Relaxed structures: I-42d CdGeAs2(101) on P42/mnm MgF2(110)

2 cells of CdGeAs2(101) on 4 of MgF2(110), with [010] along [001]; the film is strained by +1.8% and +1.6% in the plane and −1.3% along its normal. The learned potential PET-MAD placed the film on the substrate, for up to three pairs of terminations. DFT then relaxed up to 6 Å on each side of the interface, with the rest of the substrate held and the rest of the film rigid, and the same atoms of each slab alone.

The interface (40 As, 20 Cd, 96 F, 20 Ge and 48 Mg atoms), relaxed in r2SCAN+rVV10:
224
Lattice="6.0533 0 0 0 12.9721 0 0 0 60.48" pbc="T T F"
F 3.024 0.006 7.047
F 6.051 0.006 7.047
F 3.024 6.492 7.047
F 6.051 6.492 7.047
Mg 1.512 0.001 8.198
Mg 4.538 0.001 8.198
F 1.515 2.018 8.245
F 4.542 2.018 8.245
F 1.515 4.469 8.234
F 4.542 4.469 8.234
Mg 1.512 6.487 8.198
Mg 4.538 6.487 8.198
F 1.515 8.504 8.245
F 4.542 8.504 8.245
F 1.515 10.955 8.234
F 4.542 10.955 8.234
Mg 0.002 3.244 8.453
Mg 3.028 3.244 8.453
Mg 0.002 9.73 8.453
Mg 3.028 9.73 8.453
F 3.025 6.482 9.604
F 6.051 6.482 9.604
F 3.025 12.968 9.604
F 6.051 12.968 9.604
F 0 3.248 10.36
F 3.027 3.248 10.36
F 0 9.734 10.36
F 3.027 9.734 10.36
Mg 0 0 11.576
Mg 3.027 0 11.576
F 1.514 1.288 11.609
F 4.54 1.288 11.609
F 1.514 5.201 11.614
F 4.541 5.201 11.614
Mg 0 6.486 11.576
Mg 3.027 6.486 11.576
F 1.514 7.774 11.609
F 4.54 7.774 11.609
F 1.514 11.687 11.614
F 4.541 11.687 11.614
Mg 1.513 3.245 11.657
Mg 4.54 3.245 11.657
Mg 1.513 9.731 11.657
Mg 4.54 9.731 11.657
F 0 3.243 12.907
F 3.027 3.243 12.907
F 0 9.729 12.907
F 3.027 9.729 12.907
F 0 0 13.591
F 3.027 0 13.591
F 0 6.486 13.591
F 3.027 6.486 13.591
Mg 1.513 0 14.87
Mg 4.54 0 14.87
F 1.513 1.963 14.87
F 4.54 1.963 14.87
Mg 0 3.243 14.87
Mg 3.027 3.243 14.87
F 1.513 4.523 14.87
F 4.54 4.523 14.87
Mg 1.513 6.486 14.87
Mg 4.54 6.486 14.87
F 1.513 8.45 14.87
F 4.54 8.45 14.87
Mg 0 9.729 14.87
Mg 3.027 9.729 14.87
F 1.513 11.009 14.87
F 4.54 11.009 14.87
F 0 0 16.15
F 3.027 0 16.15
F 0 6.486 16.15
F 3.027 6.486 16.15
F 0 3.243 16.834
F 3.027 3.243 16.834
F 0 9.729 16.834
F 3.027 9.729 16.834
Mg 0 0 18.114
Mg 3.027 0 18.114
F 1.513 1.28 18.114
F 4.54 1.28 18.114
Mg 1.513 3.243 18.114
Mg 4.54 3.243 18.114
F 1.513 5.206 18.114
F 4.54 5.206 18.114
Mg 0 6.486 18.114
Mg 3.027 6.486 18.114
F 1.513 7.766 18.114
F 4.54 7.766 18.114
Mg 1.513 9.729 18.114
Mg 4.54 9.729 18.114
F 1.513 11.693 18.114
F 4.54 11.693 18.114
F 0 3.243 19.393
F 3.027 3.243 19.393
F 0 9.729 19.393
F 3.027 9.729 19.393
F 0 0 20.077
F 3.027 0 20.077
F 0 6.486 20.077
F 3.027 6.486 20.077
Mg 4.551 0 21.333
Mg 1.511 6.487 21.334
Mg 4.54 6.486 21.329
Mg 1.499 -0.001 21.363
F 1.511 1.968 21.393
F 4.538 1.97 21.381
Mg 3.027 3.248 21.401
Mg 6.049 3.249 21.394
F 1.513 4.535 21.367
F 4.536 4.537 21.352
F 1.51 8.439 21.371
F 4.536 8.435 21.351
Mg 3.027 9.727 21.392
Mg 6.046 9.727 21.384
F 1.509 11.004 21.383
F 4.537 11.005 21.364
F 3.029 6.487 22.641
F 3.048 12.966 22.582
F 6.045 6.482 22.656
F 6.023 12.966 22.661
F 6.014 9.669 23.35
F 3.04 3.344 23.39
F 6.029 3.34 23.363
F 3.041 9.656 23.37
Mg 3.012 0.026 24.478
F 1.54 1.293 24.473
Mg 3.02 6.501 24.55
F 1.538 11.713 24.497
Mg 6.043 6.484 24.579
Mg 0.009 0.017 24.664
F 4.508 1.261 24.67
Mg 1.497 3.253 24.717
Mg 1.481 9.737 24.681
F 4.495 11.746 24.734
Mg 4.539 3.244 24.773
F 1.52 5.266 24.784
F 4.518 5.266 24.818
F 1.505 7.723 24.753
F 4.528 7.725 24.799
Mg 4.537 9.747 24.768
F 0.01 3.227 25.908
F 0.016 9.783 25.896
F 2.968 9.797 25.919
F 2.998 3.16 25.969
As 0.914 0.254 27.287
Cd 2.717 11.474 27.622
Cd 2.388 2.288 28.171
As 1.083 4.542 28.687
As 4.646 10.479 28.942
Ge 5.859 12.592 29.35
As 1.479 8.248 29.661
As 4.456 1.652 29.793
Ge 2.498 6.096 29.873
Ge 5.791 3.576 30.512
Ge 2.855 10.103 30.602
As 4.43 5.556 31.128
As 1.367 12.027 31.161
Cd 2.854 1.133 31.839
Cd 5.939 7.686 31.77
As 1.1 3.043 32.484
As 4.163 9.511 32.553
Cd 2.796 4.994 33.164
Cd 5.823 11.48 33.164
As 4.335 0.566 33.956
As 1.308 7.052 33.956
Ge 5.822 2.472 34.469
Ge 2.795 8.958 34.469
As 4.508 4.454 35.114
As 1.482 10.94 35.114
Ge 5.825 6.436 35.759
Ge 2.799 12.922 35.759
As 1.308 1.851 36.269
As 4.335 8.337 36.269
Cd 2.795 3.908 37.063
Cd 5.822 10.394 37.063
As 1.122 5.869 37.714
As 4.149 12.355 37.714
Cd 5.823 1.344 38.363
Cd 2.796 7.83 38.363
As 4.335 3.403 39.155
As 1.308 9.889 39.155
Ge 5.822 5.309 39.668
Ge 2.795 11.795 39.668
As 1.482 0.804 40.313
As 4.508 7.29 40.313
Ge 2.799 2.787 40.958
Ge 5.825 9.273 40.958
As 1.308 4.688 41.468
As 4.335 11.174 41.468
Cd 5.822 0.259 42.262
Cd 2.795 6.745 42.262
As 4.149 2.219 42.913
As 1.122 8.706 42.913
Cd 5.823 4.181 43.562
Cd 2.796 10.667 43.562
As 4.335 6.239 44.354
As 1.308 12.726 44.354
Ge 2.795 1.659 44.867
Ge 5.822 8.146 44.867
As 1.482 3.641 45.512
As 4.508 10.127 45.512
Ge 2.799 5.623 46.157
Ge 5.825 12.11 46.157
As 4.335 1.039 46.667
As 1.308 7.525 46.667
Cd 5.822 3.096 47.461
Cd 2.795 9.582 47.461
As 4.134 5.04 48.127
As 1.142 11.539 48.089
Cd 5.811 7.009 48.733
Cd 2.918 0.391 48.854
As 1.374 2.501 49.477
As 4.364 9.084 49.496
Ge 2.747 4.475 50.087
Ge 5.885 10.983 50.062
As 1.453 6.458 50.692
Ge 5.511 1.991 50.79
As 4.486 12.818 50.997
Ge 2.852 8.443 51.343
As 1.54 10.503 51.808
As 4.123 3.592 51.936
Cd 5.361 5.914 52.162
Cd 5.774 9.166 52.957
As 3.826 7.667 53.436

The strained slab of I-42d CdGeAs2(101) alone (40 As, 20 Cd and 20 Ge atoms), relaxed in r2SCAN+rVV10:
80
Lattice="6.0533 0 0 0 12.9721 0 0 0 40.32" pbc="T T F"
As 0.75 0.414 7.017
Cd 2.7 11.885 7.497
Cd 2.276 2.165 8.301
As 1.056 4.498 8.561
As 4.535 10.577 8.659
Ge 5.84 12.643 9.127
As 1.431 8.25 9.501
As 4.435 1.643 9.749
Ge 2.446 6.101 9.717
Ge 5.741 3.601 10.398
Ge 2.821 10.11 10.403
As 4.383 5.588 10.981
As 1.3 12.002 10.97
Cd 5.907 7.711 11.626
Cd 2.761 1.095 11.732
As 1.067 3.06 12.349
As 4.124 9.536 12.378
Cd 2.762 5.005 13.012
Cd 5.788 11.491 13.012
As 4.301 0.577 13.804
As 1.274 7.063 13.804
Ge 5.787 2.483 14.317
Ge 2.761 8.969 14.317
As 4.474 4.465 14.963
As 1.447 10.951 14.963
Ge 5.791 6.447 15.607
Ge 2.764 12.934 15.607
As 1.274 1.863 16.118
As 4.301 8.349 16.118
Cd 2.761 3.919 16.911
Cd 5.788 10.406 16.911
As 1.087 5.88 17.562
As 4.114 12.366 17.562
Cd 5.788 1.355 18.211
Cd 2.762 7.842 18.211
As 4.301 3.414 19.004
As 1.274 9.9 19.004
Ge 5.787 5.32 19.516
Ge 2.761 11.806 19.516
As 1.447 0.816 20.162
As 4.474 7.302 20.162
Ge 2.764 2.798 20.806
Ge 5.791 9.284 20.806
As 1.274 4.699 21.317
As 4.301 11.185 21.317
Cd 5.788 0.27 22.11
Cd 2.761 6.756 22.11
As 4.114 2.231 22.761
As 1.087 8.717 22.761
Cd 5.788 4.192 23.41
Cd 2.762 10.678 23.41
As 4.301 6.251 24.203
As 1.274 12.737 24.203
Ge 2.761 1.671 24.715
Ge 5.787 8.157 24.715
As 1.447 3.652 25.361
As 4.474 10.139 25.361
Ge 2.764 5.635 26.005
Ge 5.791 12.121 26.005
As 4.301 1.05 26.516
As 1.274 7.536 26.516
Cd 5.788 3.107 27.309
Cd 2.761 9.593 27.309
As 1.108 11.551 27.938
As 4.099 5.051 27.975
Cd 5.777 7.021 28.582
Cd 2.884 0.403 28.702
As 1.339 2.513 29.325
As 4.33 9.096 29.345
Ge 2.713 4.486 29.936
Ge 5.851 10.994 29.91
As 1.419 6.47 30.541
Ge 5.476 2.002 30.639
As 4.451 12.829 30.845
Ge 2.818 8.454 31.192
As 1.506 10.515 31.656
As 4.089 3.604 31.784
Cd 5.327 5.926 32.01
Cd 5.74 9.177 32.806
As 3.792 7.678 33.284
